Relaxed surfaces of Tl2Rh2O7 (Fd-3m)

Miller indices refer to the conventional cell with roughly a = 10.1 Å. A slab's termination, or an adsorbate's site, needn't be the most stable one. Unless it was free, the lattice is the bulk crystal's, which may come from another functional.

A (111) slab (28 O, 8 Rh and 8 Tl atoms, net moment 8 μB), relaxed in r2SCAN with the first 18 atoms held:
44
Lattice="7.1755 0 0 -3.5878 6.2142 0 0 0 24.6529" pbc="T T F"
Tl 0 0 10.594
Tl 3.588 0 10.594
Tl -1.794 3.107 10.594
Rh 1.794 3.107 10.594
O -1.794 5.178 11.326
O 0.329 2.261 11.594
O 3.259 2.261 11.594
O 1.794 4.799 11.594
O 3.916 0.19 13.059
O 6.847 0.19 13.059
O 5.382 2.728 13.059
Rh 0 2.071 13.523
Rh 3.588 2.071 13.523
Tl -1.794 5.178 13.523
Rh 1.794 5.178 13.523
O 1.794 1.415 13.987
O 0.329 3.953 13.987
O 3.259 3.953 13.987
O 0.376 2.289 7.251
O 3.211 2.289 7.251
O 1.794 4.744 7.251
Tl 5.382 1.036 7.585
Rh 1.794 1.091 7.735
Rh 0.048 4.115 7.735
Rh 3.54 4.115 7.735
O -1.794 3.465 8.079
O -3.278 6.035 8.079
O -0.31 6.035 8.079
O 1.794 1.371 9.622
O 0.29 3.975 9.622
O 3.297 3.975 9.622
O 5.382 1.036 9.892
O -0.323 1.885 15.435
O 3.91 1.885 15.435
O 1.794 5.551 15.435
O -1.794 5.178 15.805
Tl 1.794 1.092 16.426
Tl 0.049 4.115 16.426
Tl 3.539 4.115 16.426
Rh 5.382 1.036 16.547
O 1.794 3.107 17.247
O 3.92 0.192 17.381
O 6.844 0.192 17.381
O 5.382 2.724 17.381

A (331) slab (70 O, 20 Rh and 20 Tl atoms, net moment 18.2 μB), relaxed in r2SCAN with the first 46 atoms held:
110
Lattice="7.1755 0 0 3.5878 15.6387 0 0 0 27.7863" pbc="T T F"
O 3.916 11.599 11.7
O 6.847 11.599 11.7
O 5.382 1.687 11.856
O 1.794 1.235 11.963
O 3.259 6.509 12.225
O 7.504 6.509 12.225
Tl 0 0 12.254
Tl 3.588 0 12.254
Rh 1.794 7.819 12.254
Tl 5.382 7.819 12.254
O 3.259 9.129 12.282
O 7.504 9.129 12.282
O 8.969 14.404 12.545
O 5.382 13.952 12.651
O 3.916 4.04 12.807
O 6.847 4.04 12.807
O 8.969 11.483 13.233
Tl 1.794 2.881 13.418
Rh 5.382 2.881 13.418
Rh 3.588 10.7 13.418
Rh 7.176 10.7 13.418
O 5.382 9.918 13.602
O 3.916 1.722 14.028
O 6.847 1.722 14.028
O 1.794 7.448 14.184
O 5.382 6.996 14.291
Tl 3.588 5.762 14.582
Tl 7.176 5.762 14.582
O 3.916 12.271 14.553
O 6.847 12.271 14.553
Rh 5.382 13.581 14.582
Tl 8.969 13.581 14.582
O 3.916 14.891 14.61
O 6.847 14.891 14.61
O 1.794 4.527 14.873
O 5.382 4.075 14.979
O 3.259 9.802 15.135
O 7.504 9.802 15.135
O 1.794 1.606 15.561
Rh 3.588 0.823 15.746
Rh 7.176 0.823 15.746
Tl 5.382 8.642 15.746
Rh 8.969 8.642 15.746
O 5.382 0.041 15.93
O 3.259 7.483 16.357
O 7.504 7.483 16.357
O 5.382 5.364 7.244
O 1.794 6.053 7.261
O 1.794 3.123 7.82
Tl 3.64 4.233 7.817
Tl 7.123 4.233 7.817
O 5.382 2.548 8.033
O 3.345 8.287 8.252
O 7.418 8.287 8.252
Tl 5.382 7.18 8.613
Rh 1.794 7.097 8.74
O 3.304 5.921 9.396
O 7.459 5.921 9.396
O 5.382 11.53 9.549
O 8.969 11.15 9.591
Rh 5.382 2.012 9.844
O 3.924 0.86 9.871
O 6.84 0.86 9.871
Tl 1.794 2.186 9.894
Tl 3.554 9.912 9.884
Tl 7.209 9.912 9.884
O 3.902 3.394 9.997
O 6.861 3.394 9.997
O 5.382 8.744 10.277
O 8.969 8.164 10.362
O 3.933 13.836 10.511
O 6.831 13.836 10.511
O 5.382 5.727 10.989
Rh 5.382 12.771 10.964
Rh 3.599 4.969 11.115
Rh 7.164 4.969 11.115
Tl 8.969 12.669 11.125
O 1.794 4.213 11.27
O 5.382 13.17 16.626
O 8.969 12.763 16.667
O 3.959 2.371 16.844
O 6.804 2.371 16.844
Rh 5.382 3.63 16.794
Tl 3.585 11.468 16.789
Tl 7.178 11.468 16.789
O 3.887 4.925 16.881
O 6.876 4.925 16.881
Tl 1.794 3.582 16.968
O 5.382 10.248 17.28
O 8.969 9.823 17.445
O 3.935 15.548 17.37
O 6.829 15.548 17.37
O 5.382 7.246 17.856
Rh 3.538 6.5 17.967
Rh 7.225 6.5 17.967
Rh 5.382 14.511 18.014
Tl 8.969 14.633 18.121
O 1.794 5.719 18.204
O 3.967 13.766 19.051
O 6.796 13.766 19.051
O 3.239 7.919 19.17
O 7.525 7.919 19.17
Rh 8.969 9.16 19.285
Tl 5.382 9.147 19.383
O 8.969 12.691 19.689
Rh 3.587 12.108 19.792
Rh 7.177 12.108 19.792
O 3.211 10.292 19.877
O 7.553 10.292 19.877
O 5.382 11.551 19.966

A (110) slab (42 O, 12 Rh and 12 Tl atoms, net moment 10 μB), relaxed in r2SCAN with the first 22 atoms held:
66
Lattice="7.1755 0 0 0 10.1477 0 0 0 23.6979" pbc="T T F"
Rh 0 0 10.788
Rh 3.588 0 10.788
O 1.794 0.804 10.788
O 5.382 3.341 10.788
O 1.794 3.805 10.788
Tl 0 5.074 10.788
Tl 3.588 5.074 10.788
O 5.382 6.342 10.788
O 1.794 6.807 10.788
O 5.382 9.344 10.788
O 3.916 1.268 12.253
O 6.847 1.268 12.253
O 0.329 8.879 12.253
O 3.259 8.879 12.253
Tl 1.794 2.537 12.582
Rh 5.382 2.537 12.582
Rh 1.794 7.611 12.582
Tl 5.382 7.611 12.582
O 3.916 3.805 12.91
O 6.847 3.805 12.91
O 0.329 6.342 12.91
O 3.259 6.342 12.91
O 1.794 4.887 6.69
O 5.382 5.26 6.69
O 1.794 1.27 7.117
O 5.382 8.877 7.117
O 5.382 1.648 7.201
O 1.794 8.5 7.201
Tl 0 0 7.321
Tl 3.588 0 7.321
Rh 0 5.074 7.257
Rh 3.588 5.074 7.257
O 3.843 3.777 8.629
O 6.92 3.777 8.629
O 0.255 6.37 8.629
O 3.332 6.37 8.629
Rh 5.382 2.496 8.906
Rh 1.794 7.652 8.906
Tl 1.794 2.369 9.038
Tl 5.382 7.779 9.038
O 3.899 1.289 9.336
O 6.865 1.289 9.336
O 0.311 8.858 9.336
O 3.277 8.858 9.336
O 1.794 4.268 14.343
O 5.382 5.879 14.343
O 1.794 1.242 14.364
O 5.382 1.65 14.365
Rh 0 5.074 14.388
Rh 3.588 5.074 14.388
O 1.794 8.497 14.365
O 5.382 8.906 14.364
Tl 0 0 14.661
Tl 3.588 0 14.661
O 3.972 3.804 15.763
O 6.791 3.804 15.763
O 0.384 6.344 15.763
O 3.204 6.344 15.763
Rh 5.382 2.499 16.056
Rh 1.794 7.649 16.056
Tl 1.794 2.699 16.191
Tl 5.382 7.449 16.191
O 3.927 1.402 16.527
O 6.836 1.402 16.527
O 0.339 8.746 16.527
O 3.249 8.746 16.527

A (211) slab (70 O, 20 Rh and 20 Tl atoms, net moment 17.9 μB), relaxed in r2SCAN with the first 40 atoms held:
110
Lattice="7.1755 0 0 0 17.5764 0 0 0 24.757" pbc="T T F"
O 3.916 1.001 10.497
O 6.847 1.001 10.497
O 3.916 14.183 10.497
O 6.847 14.183 10.497
O 1.794 2.465 10.963
O 1.794 6.859 10.963
Tl 1.794 0 11.343
Rh 5.382 0 11.343
O 5.382 6.591 11.343
Rh 1.794 8.788 11.343
Tl 5.382 8.788 11.343
O 5.382 10.985 11.343
O 1.794 10.717 11.722
O 1.794 15.111 11.722
O 3.916 3.394 12.189
O 6.847 3.394 12.189
O 3.916 16.576 12.189
O 6.847 16.576 12.189
Tl 0 5.859 12.378
Tl 3.588 5.859 12.378
Rh 0 14.647 12.378
Rh 3.588 14.647 12.378
O 0.329 8.324 12.568
O 3.259 8.324 12.568
O 0.329 12.718 12.568
O 3.259 12.718 12.568
O 5.382 1.001 13.035
O 5.382 14.183 13.035
O 1.794 0.732 13.414
Tl 1.794 2.929 13.414
Rh 5.382 2.929 13.414
O 1.794 5.126 13.414
Rh 1.794 11.718 13.414
Tl 5.382 11.718 13.414
O 5.382 4.858 13.794
O 5.382 9.252 13.794
O 0.329 10.717 14.26
O 3.259 10.717 14.26
O 0.329 15.111 14.26
O 3.259 15.111 14.26
Tl 1.794 11.147 6.717
O 5.382 0.479 7.152
O 4.131 9.701 7.177
O 6.632 9.701 7.177
O 1.794 4.856 7.518
Rh 1.794 3.103 7.651
O 1.794 9.025 7.777
O 3.846 15.034 8.067
O 6.917 15.034 8.067
O 0.23 6.801 8.31
O 3.357 6.801 8.31
Tl 3.774 17.388 8.27
Tl 6.99 17.388 8.27
O 0.341 2.364 8.413
O 3.247 2.364 8.413
Rh 0.007 8.608 8.411
Rh 3.581 8.608 8.411
O 5.382 12.688 8.969
O 1.794 17.027 9.005
O 5.382 8.132 9.076
O 1.794 12.261 9.076
Tl 1.794 14.609 9.078
Tl 5.382 5.712 9.211
Rh 1.794 5.872 9.193
Rh 5.382 14.547 9.232
O 5.382 3.399 9.744
O 5.382 16.482 9.715
O 0.321 4.855 10.032
O 3.267 4.855 10.032
O 0.25 9.288 10.116
O 3.338 9.288 10.116
Rh 3.609 2.915 10.302
Rh 7.154 2.915 10.302
Tl 0.029 11.886 10.358
Tl 3.559 11.886 10.358
Tl 3.682 17.474 14.339
Tl 7.081 17.474 14.339
Rh 0 8.796 14.501
Rh 3.588 8.796 14.501
O 3.909 2.402 14.664
O 6.854 2.402 14.664
O 3.901 6.883 14.655
O 6.862 6.883 14.655
O 1.794 8.246 14.972
O 1.794 12.671 15.075
Tl 1.794 5.878 15.538
Rh 5.382 5.97 15.547
Rh 1.794 14.517 15.556
Tl 5.382 14.617 15.57
O 5.382 16.804 15.556
O 5.382 12.338 15.657
O 1.794 3.437 15.792
O 3.835 4.956 16.296
O 6.928 4.956 16.296
O 3.934 9.266 16.27
O 6.829 9.266 16.27
O 1.794 16.327 16.26
Rh 3.659 3.081 16.42
Rh 7.104 3.081 16.42
Tl 0.141 11.702 16.426
Tl 3.446 11.702 16.426
O 0.284 14.028 16.656
O 3.303 14.028 16.656
Rh 1.794 0.401 16.902
O 5.382 7.012 16.978
O 5.382 2.874 17.133
O 0.355 1.423 17.269
O 3.233 1.423 17.269
Tl 1.794 8.707 17.38
O 1.794 10.986 17.605
